Relaxed structures: GeI2 on PtSSe

In the stack, the two sheets are strained by up to about 3% to share a cell.

The stack (Ge3I6Pt4S4Se4), relaxed in r2SCAN+rVV10:
21
Lattice="7.2672 0 0 -3.6336 6.2936 0 0 0 23.7264" pbc="T T F"
S -0.001 2.098 7.017
S 3.634 2.098 7.017
S -1.816 5.246 7.017
S 1.817 5.243 7.017
Pt -1.817 3.149 8.226
Pt 1.816 3.146 8.227
Pt -3.634 6.293 8.226
Pt 0.001 6.293 8.226
Se 1.818 1.044 9.56
Se 5.452 1.055 9.555
Se 0.002 4.196 9.567
Se 3.628 4.195 9.563
I 5.151 0.161 13.222
I 1.52 2.276 13.215
I -2.107 4.366 13.211
Ge 0.31 0.169 14.982
Ge 3.943 2.269 14.981
Ge 0.311 4.367 14.976
I 2.731 0.172 16.735
I -0.902 2.265 16.735
I 2.735 4.366 16.734
